Relaxed structures: I4/mmm TiGa3(101) on C2/m Pt3Si(11-1)

6 cells of TiGa3(101) on 4 of Pt3Si(11-1), with [10-1] along [011]; the film is strained by +0.8% and −0.7% in the plane and +0.2% along its normal. The learned potential PET-MAD placed the film on the substrate, for up to three pairs of terminations. DFT then relaxed up to 6 Å on each side of the interface, with the rest of the substrate held and the rest of the film rigid, and the same atoms of each slab alone.

The interface (72 Ga, 72 Pt, 24 Si and 24 Ti atoms), relaxed in r2SCAN+rVV10:
192
Lattice="8.1738 4.8663 0 -5.6101 9.7327 0 0 0 40.32" pbc="T T F"
Pt -0.501 5.303 7.253
Pt 4.988 5.303 7.253
Pt -3.306 10.169 7.253
Pt 2.183 10.169 7.253
Si 1.186 2.482 7.518
Pt 2.299 4.627 7.472
Si -1.619 7.348 7.518
Si 3.87 7.348 7.518
Pt -0.506 9.493 7.472
Pt 4.983 9.493 7.472
Si 1.065 12.214 7.518
Pt 2.178 14.359 7.472
Pt -1.231 2.485 7.709
Pt -4.036 7.351 7.709
Pt 1.454 7.351 7.709
Pt -1.352 12.218 7.709
Si -1.742 4.311 9.32
Si 3.747 4.311 9.32
Si -4.547 9.178 9.32
Si 0.942 9.178 9.32
Pt 0.596 3.842 9.485
Pt 6.086 3.842 9.485
Pt -2.209 8.709 9.485
Pt 3.281 8.709 9.485
Pt 2.306 1.595 9.655
Pt -0.499 6.461 9.655
Pt 4.991 6.461 9.655
Pt 2.186 11.328 9.655
Pt -0.474 1.266 10.158
Pt -3.279 6.133 10.158
Pt 2.21 6.133 10.158
Pt -0.595 10.999 10.158
Pt 2.727 3.638 11.4
Pt -0.078 8.504 11.4
Pt 5.411 8.504 11.4
Pt 2.606 13.37 11.4
Pt -0.103 3.337 12.018
Pt 5.386 3.337 12.018
Pt -2.908 8.203 12.018
Pt 2.581 8.203 12.018
Si 1.109 5.447 12.094
Si 6.599 5.447 12.094
Si -1.696 10.314 12.094
Si 3.794 10.314 12.094
Pt 1.542 1.043 12.209
Pt -1.263 5.91 12.209
Pt 4.226 5.91 12.209
Pt 1.421 10.776 12.209
Pt 3.599 2.229 13.838
Pt 0.794 7.096 13.838
Pt 6.283 7.096 13.838
Pt 3.478 11.962 13.838
Si 1.226 2.692 13.953
Pt 2.441 4.803 13.99
Pt 7.934 4.806 13.984
Si -1.579 7.558 13.953
Si 3.91 7.558 13.953
Pt -0.357 9.686 14.015
Pt 5.136 9.682 13.989
Si 1.105 12.424 13.953
Pt -0.366 4.519 14.639
Pt 5.104 4.458 14.61
Pt -3.181 9.338 14.595
Pt 2.319 9.391 14.638
Pt 0.121 1.977 15.887
Pt -2.667 6.832 15.913
Pt 2.815 6.818 15.905
Pt 0.032 11.716 15.93
Pt 5.505 6.437 16.392
Pt -2.769 11.337 16.355
Pt 1.76 4.241 16.55
Pt 0.049 6.535 16.508
Pt 4.456 9.042 16.515
Pt 2.781 11.385 16.548
Pt 1.658 13.938 16.528
Si -1.401 3.724 16.621
Si -4.182 8.64 16.635
Si 1.248 8.629 16.583
Pt -1.1 9.103 16.575
Si 4.101 3.759 16.671
Pt 0.85 0.739 18.255
Pt -1.903 5.537 18.305
Pt 0.746 10.372 18.264
Si 1.02 5.552 18.449
Si 6.616 5.551 18.392
Si 3.802 10.283 18.412
Pt 3.469 5.482 18.509
Pt 2.686 8.214 18.52
Si -1.735 10.426 18.477
Pt 0.002 3.452 18.642
Pt -2.761 8.232 18.63
Pt 5.678 3.4 18.664
Pt 2.661 2.683 18.799
Pt 5.345 7.446 18.917
Pt -0.156 7.518 19.358
Pt 2.559 12.084 19.452
Ga -3.094 6.149 20.444
Ga -4.975 9.427 20.437
Ga 3.906 3.744 20.536
Ga 2.068 6.757 20.473
Ga -0.053 10.088 20.55
Ga -1.189 2.798 20.699
Ti -0.452 5.402 21.049
Ti 2.647 9.572 20.952
Ti 1.474 2.255 21.089
Ti 4.634 6.251 21.157
Ti -2.332 8.721 21.168
Ti 0.786 12.77 21.298
Ga 0.287 8.031 22.013
Ga 5.291 8.978 22.033
Ga 2.179 4.848 22.118
Ga 7.194 5.618 22.13
Ga -1.556 11.381 22.108
Ga 3.421 12.18 22.053
Ga -1.982 6.704 22.891
Ga 3.028 7.588 22.85
Ga -3.874 9.993 22.893
Ga 1.161 10.725 22.92
Ga -0.074 3.514 22.965
Ga 4.881 4.335 23
Ga 2.515 2.862 23.84
Ga 0.626 6.116 23.8
Ga 5.662 6.955 23.808
Ga -1.24 9.352 23.797
Ga 3.77 10.171 23.797
Ga 1.909 13.401 23.841
Ti 0.151 1.467 24.645
Ti -1.75 4.717 24.64
Ti 3.272 5.564 24.64
Ti -3.608 7.953 24.611
Ti 1.418 8.74 24.634
Ti -0.438 12.004 24.643
Ga 0.915 4.122 25.541
Ga 5.94 4.941 25.541
Ga -0.958 7.358 25.508
Ga 4.067 8.178 25.518
Ga -2.82 10.597 25.528
Ga 2.2 11.407 25.527
Ga -1.448 2.707 26.37
Ga 3.574 3.518 26.37
Ga -3.318 5.951 26.37
Ga 1.704 6.762 26.37
Ga -5.188 9.196 26.37
Ga -0.166 10.007 26.37
Ga 1.209 2.111 27.232
Ga -0.661 5.355 27.232
Ga 4.361 6.166 27.232
Ga -2.531 8.599 27.232
Ga 2.491 9.41 27.232
Ga 0.621 12.655 27.232
Ti 1.998 4.76 28.096
Ti 7.02 5.571 28.096
Ti 0.128 8.005 28.096
Ti 5.15 8.816 28.096
Ti -1.742 11.249 28.096
Ti 3.28 12.06 28.096
Ga -0.37 3.358 28.949
Ga 4.652 4.169 28.949
Ga -2.24 6.602 28.949
Ga 2.782 7.413 28.949
Ga -4.11 9.847 28.949
Ga 0.912 10.658 28.949
Ga 2.265 2.742 29.817
Ga 0.396 5.986 29.817
Ga 5.417 6.797 29.817
Ga -1.474 9.23 29.817
Ga 3.547 10.041 29.817
Ga 1.677 13.285 29.817
Ga -0.105 1.332 30.596
Ga -1.975 4.577 30.596
Ga 3.047 5.388 30.596
Ga -3.845 7.821 30.596
Ga 1.177 8.632 30.596
Ga -0.693 11.876 30.596
Ti 0.688 3.984 31.572
Ti 5.71 4.795 31.572
Ti -1.182 7.228 31.572
Ti 3.84 8.039 31.572
Ti -3.052 10.473 31.572
Ti 1.97 11.284 31.572
Ga 3.187 3.305 32.46
Ga 1.317 6.55 32.46
Ga 6.339 7.361 32.46
Ga -0.553 9.794 32.46
Ga 4.468 10.605 32.46
Ga 2.598 13.849 32.46
Ga 0.485 1.687 33.106
Ga -1.385 4.931 33.106
Ga 3.637 5.742 33.106
Ga -3.255 8.175 33.106
Ga 1.767 8.986 33.106
Ga -0.103 12.231 33.106

The strained slab of I4/mmm TiGa3(101) alone (72 Ga and 24 Ti atoms), relaxed in r2SCAN+rVV10:
96
Lattice="8.1738 4.8663 0 -5.6101 9.7327 0 0 0 25.92" pbc="T T F"
Ga -1.025 2.92 6.578
Ga 3.997 3.731 6.578
Ga -2.895 6.164 6.578
Ga 2.127 6.975 6.578
Ga -4.765 9.409 6.578
Ga 0.257 10.22 6.578
Ti 1.42 2.191 7.43
Ti -0.45 5.435 7.43
Ti 4.572 6.246 7.43
Ti -2.32 8.679 7.43
Ti 2.702 9.49 7.43
Ti 0.832 12.734 7.43
Ga 2.142 4.807 8.044
Ga 7.164 5.618 8.044
Ga 0.272 8.051 8.044
Ga 5.294 8.863 8.044
Ga -1.598 11.296 8.044
Ga 3.424 12.107 8.044
Ga -0.23 3.392 9.114
Ga 4.792 4.202 9.114
Ga -2.1 6.636 9.114
Ga 2.922 7.447 9.114
Ga -3.97 9.88 9.114
Ga 1.052 10.691 9.114
Ga 2.488 2.827 9.942
Ga 0.618 6.071 9.942
Ga 5.64 6.882 9.942
Ga -1.252 9.315 9.942
Ga 3.77 10.126 9.942
Ga 1.9 13.371 9.942
Ti 0.114 1.42 10.845
Ti -1.756 4.664 10.845
Ti 3.266 5.476 10.845
Ti -3.626 7.909 10.845
Ti 1.396 8.72 10.845
Ti -0.474 11.964 10.845
Ga 0.929 4.093 11.689
Ga 5.951 4.904 11.689
Ga -0.941 7.337 11.689
Ga 4.081 8.148 11.689
Ga -2.811 10.581 11.689
Ga 2.211 11.392 11.689
Ga -1.45 2.672 12.562
Ga 3.571 3.483 12.562
Ga -3.32 5.916 12.562
Ga 1.702 6.727 12.562
Ga -5.191 9.16 12.562
Ga -0.169 9.971 12.562
Ga 1.207 2.076 13.425
Ga -0.663 5.32 13.425
Ga 4.359 6.131 13.425
Ga -2.533 8.564 13.425
Ga 2.489 9.375 13.425
Ga 0.619 12.62 13.425
Ti 1.996 4.725 14.289
Ti 7.018 5.536 14.289
Ti 0.126 7.969 14.289
Ti 5.147 8.78 14.289
Ti -1.744 11.214 14.289
Ti 3.277 12.025 14.289
Ga -0.372 3.323 15.142
Ga 4.65 4.134 15.142
Ga -2.242 6.567 15.142
Ga 2.78 7.378 15.142
Ga -4.112 9.811 15.142
Ga 0.91 10.622 15.142
Ga 2.263 2.706 16.009
Ga 0.393 5.951 16.009
Ga 5.415 6.762 16.009
Ga -1.477 9.195 16.009
Ga 3.545 10.006 16.009
Ga 1.675 13.25 16.009
Ga -0.107 1.297 16.789
Ga -1.977 4.541 16.789
Ga 3.045 5.353 16.789
Ga -3.847 7.786 16.789
Ga 1.175 8.597 16.789
Ga -0.695 11.841 16.789
Ti 0.686 3.949 17.764
Ti 5.708 4.76 17.764
Ti -1.184 7.193 17.764
Ti 3.838 8.004 17.764
Ti -3.054 10.437 17.764
Ti 1.968 11.248 17.764
Ga 3.184 3.27 18.652
Ga 1.315 6.514 18.652
Ga 6.336 7.325 18.652
Ga -0.556 9.759 18.652
Ga 4.466 10.57 18.652
Ga 2.596 13.814 18.652
Ga 0.483 1.652 19.299
Ga -1.387 4.896 19.299
Ga 3.635 5.707 19.299
Ga -3.257 8.14 19.299
Ga 1.765 8.951 19.299
Ga -0.105 12.195 19.299

The interface (72 Ga, 72 Pt, 24 Si and 24 Ti atoms), relaxed in r2SCAN+rVV10:
192
Lattice="8.1738 4.8663 0 -5.6101 9.7327 0 0 0 40.32" pbc="T T F"
Pt 0.743 0.55 7.252
Pt -2.062 5.416 7.252
Pt 3.428 5.416 7.252
Pt 0.622 10.282 7.252
Si 1.193 5.888 7.386
Si 6.682 5.888 7.386
Si -1.612 10.755 7.386
Si 3.877 10.755 7.386
Pt -0.17 3.171 7.575
Pt 5.319 3.171 7.575
Pt -2.975 8.038 7.575
Pt 2.514 8.038 7.575
Pt 2.534 2.888 7.726
Pt -0.271 7.754 7.726
Pt 5.218 7.754 7.726
Pt 2.413 12.62 7.726
Pt -0.132 5.319 9.251
Pt 5.357 5.319 9.251
Pt -2.938 10.186 9.251
Pt 2.552 10.186 9.251
Si 1.076 2.346 9.573
Si -1.729 7.213 9.573
Si 3.76 7.213 9.573
Si 0.955 12.079 9.573
Pt -0.077 0.145 9.807
Pt -2.882 5.011 9.807
Pt 2.607 5.011 9.807
Pt -0.198 9.878 9.807
Pt -1.321 2.687 10.068
Pt 4.169 2.687 10.068
Pt -4.126 7.553 10.068
Pt 1.364 7.553 10.068
Pt 0.76 3.845 11.51
Pt 6.249 3.845 11.51
Pt -2.045 8.712 11.51
Pt 3.444 8.712 11.51
Pt 2.315 1.568 11.762
Si -1.62 4.335 11.76
Si 3.87 4.335 11.76
Pt -0.49 6.434 11.762
Pt 4.999 6.434 11.762
Si -4.425 9.202 11.76
Si 1.065 9.202 11.76
Pt 2.194 11.3 11.762
Pt -0.464 1.307 12.331
Pt -3.269 6.173 12.331
Pt 2.221 6.173 12.331
Pt -0.584 11.039 12.331
Pt 2.685 3.602 13.616
Pt -0.12 8.469 13.616
Pt 5.369 8.469 13.616
Pt 2.564 13.335 13.616
Pt -2.904 8.215 14.129
Pt -0.119 3.345 14.174
Pt 5.374 3.301 14.194
Si 1.08 5.446 14.228
Si 6.561 5.395 14.19
Pt 2.569 8.201 14.153
Si -1.745 10.339 14.212
Si 3.743 10.293 14.178
Pt 4.215 5.903 14.349
Pt 1.504 1.065 14.363
Pt -1.287 5.929 14.39
Pt 1.396 10.791 14.383
Pt 3.491 11.92 15.935
Pt 3.515 2.217 16.027
Pt 0.773 7.095 15.998
Pt 6.186 7.058 15.982
Si 1.175 2.69 16.148
Si 3.806 7.516 16.121
Si -1.598 7.562 16.14
Pt -0.421 9.675 16.128
Pt 2.44 4.83 16.174
Pt 7.88 4.801 16.159
Pt 5.08 9.631 16.199
Si 1.131 12.372 16.206
Pt 5.124 4.458 16.736
Pt -3.237 9.364 16.655
Pt -0.299 4.6 16.75
Pt 2.273 9.39 16.751
Pt -0.05 2.001 18.079
Si -1.868 3.596 18.109
Pt -2.72 6.798 18.063
Pt 2.713 6.875 18.12
Pt -0.078 11.619 18.082
Si 3.901 3.603 18.56
Si -4.32 8.641 18.609
Pt 2.645 11.466 18.553
Pt 5.383 6.395 18.66
Pt 0.077 6.564 18.727
Si 1.066 8.715 18.66
Pt -1.273 9.142 18.688
Pt -2.97 11.278 18.66
Pt 1.711 4.34 18.803
Pt 7.189 4.372 18.793
Pt 4.279 9.267 18.939
Ga -1.645 6.003 20.291
Ga 0.641 2.719 20.374
Ga 5.617 3.477 20.429
Ga 3.737 6.964 20.424
Ga -3.018 9.384 20.526
Ga 1.985 10.102 20.506
Ti 6.53 6.176 21.031
Ti 2.743 12.853 21.047
Ti 3.307 2.344 21.101
Ti 1.403 5.54 21.054
Ti -0.33 8.665 21.058
Ti 4.572 9.492 21.377
Ga -0.971 4.048 21.993
Ga 4.059 4.899 22.032
Ga 0.92 0.831 22.108
Ga -2.827 7.304 22.121
Ga 0.331 11.318 22.069
Ga 2.227 8.086 22.156
Ga 1.711 3.506 22.867
Ga 6.752 4.255 22.888
Ga -0.193 6.689 22.86
Ga 4.943 7.431 22.906
Ga -1.938 9.999 22.873
Ga 2.994 10.851 22.936
Ga -0.646 2.062 23.797
Ga 4.361 2.872 23.786
Ga -2.504 5.269 23.844
Ga 2.499 6.087 23.817
Ga -4.375 8.558 23.812
Ga 0.626 9.342 23.819
Ti 2.014 1.464 24.624
Ti 0.135 4.699 24.623
Ti 5.164 5.487 24.644
Ti -1.729 7.963 24.637
Ti 3.309 8.757 24.624
Ti 1.408 12.011 24.654
Ga 2.779 4.098 25.509
Ga 7.807 4.924 25.514
Ga 0.906 7.337 25.507
Ga 5.947 8.152 25.529
Ga -0.952 10.606 25.52
Ga 4.071 11.418 25.529
Ga 0.421 2.694 26.365
Ga 5.443 3.505 26.365
Ga -1.449 5.938 26.365
Ga 3.572 6.749 26.365
Ga -3.319 9.183 26.365
Ga 1.702 9.994 26.365
Ga 3.078 2.098 27.227
Ga 1.208 5.342 27.227
Ga 6.23 6.153 27.227
Ga -0.662 8.586 27.227
Ga 4.36 9.398 27.227
Ga 2.49 12.642 27.227
Ti 0.715 0.692 28.091
Ti -1.155 3.936 28.091
Ti 3.867 4.747 28.091
Ti -3.025 7.181 28.091
Ti 1.997 7.992 28.091
Ti 0.127 11.236 28.091
Ga 1.499 3.345 28.944
Ga 6.521 4.156 28.944
Ga -0.371 6.589 28.944
Ga 4.651 7.4 28.944
Ga -2.241 9.834 28.944
Ga 2.781 10.645 28.944
Ga -0.887 1.918 29.812
Ga 4.135 2.729 29.812
Ga -2.757 5.162 29.812
Ga 2.264 5.973 29.812
Ga -4.627 8.406 29.812
Ga 0.394 9.217 29.812
Ga 1.764 1.319 30.591
Ga -0.106 4.564 30.591
Ga 4.916 5.375 30.591
Ga -1.976 7.808 30.591
Ga 3.046 8.619 30.591
Ga 1.176 11.863 30.591
Ti 2.557 3.971 31.567
Ti 7.579 4.782 31.567
Ti 0.687 7.215 31.567
Ti 5.709 8.026 31.567
Ti -1.183 10.46 31.567
Ti 3.839 11.271 31.567
Ga 0.034 2.481 32.455
Ga 5.055 3.292 32.455
Ga -1.836 5.726 32.455
Ga 3.186 6.537 32.455
Ga -3.707 8.97 32.455
Ga 1.315 9.781 32.455
Ga 2.354 1.674 33.101
Ga 0.484 4.918 33.101
Ga 5.506 5.729 33.101
Ga -1.386 8.162 33.101
Ga 3.636 8.973 33.101
Ga 1.766 12.218 33.101

The interface (72 Ga, 72 Pt, 24 Si and 24 Ti atoms), relaxed in r2SCAN+rVV10:
192
Lattice="8.1738 4.8663 0 -5.6101 9.7327 0 0 0 40.32" pbc="T T F"
Pt -0.501 5.303 7.177
Pt 4.988 5.303 7.177
Pt -3.306 10.169 7.177
Pt 2.183 10.169 7.177
Si 1.186 2.482 7.443
Pt 2.299 4.627 7.397
Si -1.619 7.348 7.443
Si 3.87 7.348 7.443
Pt -0.506 9.493 7.397
Pt 4.983 9.493 7.397
Si 1.065 12.214 7.443
Pt 2.178 14.359 7.397
Pt -1.231 2.485 7.633
Pt -4.036 7.351 7.633
Pt 1.454 7.351 7.633
Pt -1.352 12.218 7.633
Si -1.742 4.311 9.245
Si 3.747 4.311 9.245
Si -4.547 9.178 9.245
Si 0.942 9.178 9.245
Pt 0.596 3.842 9.41
Pt 6.086 3.842 9.41
Pt -2.209 8.709 9.41
Pt 3.281 8.709 9.41
Pt 2.306 1.595 9.58
Pt -0.499 6.461 9.58
Pt 4.991 6.461 9.58
Pt 2.186 11.328 9.58
Pt -0.474 1.266 10.083
Pt -3.279 6.133 10.083
Pt 2.21 6.133 10.083
Pt -0.595 10.999 10.083
Pt 2.727 3.638 11.325
Pt -0.078 8.504 11.325
Pt 5.411 8.504 11.325
Pt 2.606 13.37 11.325
Pt -0.103 3.337 11.942
Pt 5.386 3.337 11.942
Pt -2.908 8.203 11.942
Pt 2.581 8.203 11.942
Si 1.109 5.447 12.019
Si 6.599 5.447 12.019
Si -1.696 10.314 12.019
Si 3.794 10.314 12.019
Pt 1.542 1.043 12.134
Pt -1.263 5.91 12.134
Pt 4.226 5.91 12.134
Pt 1.421 10.776 12.134
Pt 3.599 2.229 13.763
Pt 0.794 7.096 13.763
Pt 6.283 7.096 13.763
Pt 3.478 11.962 13.763
Si 1.226 2.692 13.877
Pt 2.469 4.808 13.876
Pt 7.937 4.807 13.916
Si -1.579 7.558 13.877
Si 3.91 7.558 13.877
Pt -0.362 9.664 13.914
Pt 5.109 9.664 13.949
Si 1.105 12.424 13.877
Pt -3.184 9.365 14.526
Pt 2.3 9.377 14.549
Pt -0.399 4.478 14.552
Pt 5.163 4.507 14.552
Pt -2.688 6.834 15.798
Pt 2.812 6.806 15.802
Pt 0.034 11.668 15.783
Pt 0.167 1.907 15.871
Pt 1.75 4.123 16.329
Si 4.061 3.621 16.433
Pt 0.023 6.516 16.363
Pt 5.551 6.509 16.422
Pt 2.764 11.382 16.385
Si 1.299 8.595 16.54
Pt -1.063 9.05 16.463
Pt 4.358 9.009 16.516
Pt -2.785 11.269 16.453
Pt 1.762 14.008 16.516
Si -1.381 3.69 16.571
Si -4.127 8.661 16.602
Pt 3.575 5.359 18.058
Pt -1.979 5.488 18.062
Si 1.242 5.57 18.133
Pt 0.752 10.399 18.099
Pt -0.045 13.007 18.323
Si 6.396 5.477 18.381
Si -1.661 10.339 18.395
Si 3.75 10.311 18.413
Pt 0.217 3.48 18.509
Pt -2.744 8.225 18.523
Pt 2.495 8.253 18.727
Pt 0.596 0.663 18.785
Pt 2.605 12.235 19.029
Pt 2.824 2.529 19.113
Pt -0.127 6.966 19.366
Pt 5.076 7.213 19.427
Ga 0.557 9.261 20.249
Ga 2.775 6.14 20.349
Ga -0.74 2.122 20.368
Ga -2.485 4.936 20.357
Ga -4.135 8.723 20.506
Ga 4.73 3.179 20.592
Ga 0.269 4.688 20.895
Ga 1.97 1.53 21.212
Ga -1.742 7.865 21.151
Ga 3.354 8.714 21.179
Ga 1.42 11.885 21.186
Ga 5.197 5.564 21.385
Ti 0.903 7.252 22.019
Ti 4.035 11.339 22.033
Ti 2.75 4.086 22.087
Ti 7.776 4.886 22.094
Ti -0.96 10.589 22.092
Ti 5.89 8.049 22.211
Ga -1.453 5.859 22.794
Ga 1.702 9.922 22.811
Ga 0.389 2.697 22.864
Ga -3.284 9.191 22.898
Ga 5.484 3.453 23.022
Ga 3.542 6.752 22.964
Ga -0.642 8.543 23.734
Ga 3.087 2.097 23.801
Ga 1.18 5.309 23.771
Ga 4.366 9.404 23.82
Ga 2.521 12.606 23.765
Ga 6.272 6.119 23.876
Ga 0.72 0.668 24.617
Ga -1.151 3.917 24.631
Ga 3.85 4.725 24.638
Ga -3.022 7.132 24.602
Ga 1.968 7.963 24.637
Ga 0.131 11.152 24.627
Ti 1.499 3.319 25.498
Ti 6.533 4.101 25.513
Ti -0.374 6.56 25.489
Ti 4.649 7.379 25.515
Ti -2.235 9.784 25.476
Ti 2.772 10.612 25.502
Ga -0.864 1.911 26.364
Ga 4.158 2.722 26.364
Ga -2.734 5.155 26.364
Ga 2.288 5.966 26.364
Ga -4.604 8.399 26.364
Ga 0.418 9.21 26.364
Ga 1.799 1.31 27.226
Ga -0.071 4.555 27.226
Ga 4.951 5.366 27.226
Ga -1.941 7.799 27.226
Ga 3.081 8.61 27.226
Ga 1.211 11.854 27.226
Ga 2.587 3.959 28.088
Ga 7.608 4.77 28.088
Ga 0.717 7.203 28.088
Ga 5.738 8.014 28.088
Ga -1.154 10.447 28.088
Ga 3.868 11.258 28.088
Ti 0.219 2.551 28.924
Ti 5.241 3.362 28.924
Ti -1.651 5.795 28.924
Ti 3.371 6.607 28.924
Ti -3.521 9.04 28.924
Ti 1.501 9.851 28.924
Ga 2.872 1.96 29.831
Ga 1.002 5.205 29.831
Ga 6.024 6.016 29.831
Ga -0.868 8.449 29.831
Ga 4.154 9.26 29.831
Ga 2.284 12.504 29.831
Ga 0.546 0.568 30.645
Ga -1.324 3.812 30.645
Ga 3.698 4.623 30.645
Ga -3.194 7.056 30.645
Ga 1.828 7.867 30.645
Ga -0.042 11.111 30.645
Ga 1.355 3.231 31.631
Ga 6.377 4.042 31.631
Ga -0.515 6.476 31.631
Ga 4.507 7.287 31.631
Ga -2.385 9.72 31.631
Ga 2.636 10.531 31.631
Ti 3.955 2.603 32.341
Ti 2.085 5.848 32.341
Ti 7.107 6.659 32.341
Ti 0.215 9.092 32.341
Ti 5.237 9.903 32.341
Ti 3.367 13.147 32.341
Ga 1.472 1.127 33.175
Ga -0.397 4.371 33.175
Ga 4.624 5.182 33.175
Ga -2.268 7.615 33.175
Ga 2.754 8.426 33.175
Ga 0.884 11.67 33.175

The strained slab of I4/mmm TiGa3(101) alone (72 Ga and 24 Ti atoms), relaxed in r2SCAN+rVV10:
96
Lattice="8.1738 4.8663 0 -5.6101 9.7327 0 0 0 25.92" pbc="T T F"
Ga -0.12 2.349 6.597
Ga 4.905 3.162 6.597
Ga -1.987 5.595 6.598
Ga 3.034 6.406 6.597
Ga -3.858 8.839 6.597
Ga 1.163 9.649 6.597
Ga 2.171 1.523 7.249
Ga 0.303 4.766 7.249
Ga 5.325 5.58 7.249
Ga -1.567 8.012 7.249
Ga 3.454 8.823 7.25
Ga 1.585 12.066 7.249
Ti 2.787 4.073 8.133
Ti 7.809 4.883 8.133
Ti 0.917 7.317 8.133
Ti 5.938 8.129 8.133
Ti -0.954 10.562 8.133
Ti 4.069 11.373 8.133
Ga 0.426 2.676 9.098
Ga 5.448 3.487 9.098
Ga -1.443 5.921 9.099
Ga 3.579 6.732 9.098
Ga -3.314 9.165 9.098
Ga 1.708 9.976 9.098
Ga 3.094 2.082 9.891
Ga 1.224 5.326 9.891
Ga 6.246 6.137 9.891
Ga -0.646 8.57 9.891
Ga 4.376 9.382 9.891
Ga 2.506 12.625 9.891
Ga 0.694 0.654 10.757
Ga -1.176 3.898 10.757
Ga 3.846 4.709 10.757
Ga -3.046 7.142 10.757
Ga 1.976 7.953 10.757
Ga 0.106 11.198 10.757
Ti 1.492 3.311 11.615
Ti 6.514 4.122 11.614
Ti -0.378 6.555 11.615
Ti 4.644 7.366 11.615
Ti -2.248 9.8 11.614
Ti 2.774 10.611 11.615
Ga -0.888 1.903 12.488
Ga 4.134 2.714 12.488
Ga -2.758 5.147 12.488
Ga 2.264 5.959 12.488
Ga -4.628 8.392 12.488
Ga 0.394 9.203 12.488
Ga 1.775 1.303 13.35
Ga -0.095 4.547 13.35
Ga 4.927 5.358 13.35
Ga -1.965 7.791 13.35
Ga 3.057 8.602 13.35
Ga 1.187 11.847 13.35
Ga 2.562 3.951 14.213
Ga 7.584 4.762 14.213
Ga 0.692 7.195 14.213
Ga 5.714 8.006 14.213
Ga -1.178 10.439 14.213
Ga 3.844 11.25 14.213
Ti 0.195 2.544 15.049
Ti 5.217 3.355 15.049
Ti -1.675 5.788 15.049
Ti 3.347 6.599 15.049
Ti -3.545 9.032 15.049
Ti 1.476 9.843 15.049
Ga 2.848 1.953 15.955
Ga 0.978 5.197 15.955
Ga 6 6.008 15.955
Ga -0.892 8.441 15.955
Ga 4.13 9.252 15.955
Ga 2.26 12.496 15.955
Ga 0.522 0.56 16.77
Ga -1.348 3.804 16.77
Ga 3.674 4.615 16.77
Ga -3.218 7.048 16.77
Ga 1.804 7.859 16.77
Ga -0.066 11.104 16.77
Ga 1.33 3.224 17.756
Ga 6.352 4.035 17.756
Ga -0.54 6.468 17.756
Ga 4.482 7.279 17.756
Ga -2.41 9.712 17.756
Ga 2.612 10.523 17.756
Ti 3.93 2.596 18.465
Ti 2.06 5.84 18.465
Ti 7.082 6.651 18.465
Ti 0.19 9.084 18.465
Ti 5.212 9.895 18.465
Ti 3.342 13.139 18.465
Ga 1.448 1.119 19.299
Ga -0.422 4.363 19.299
Ga 4.6 5.174 19.299
Ga -2.292 7.607 19.299
Ga 2.73 8.418 19.299
Ga 0.86 11.663 19.299
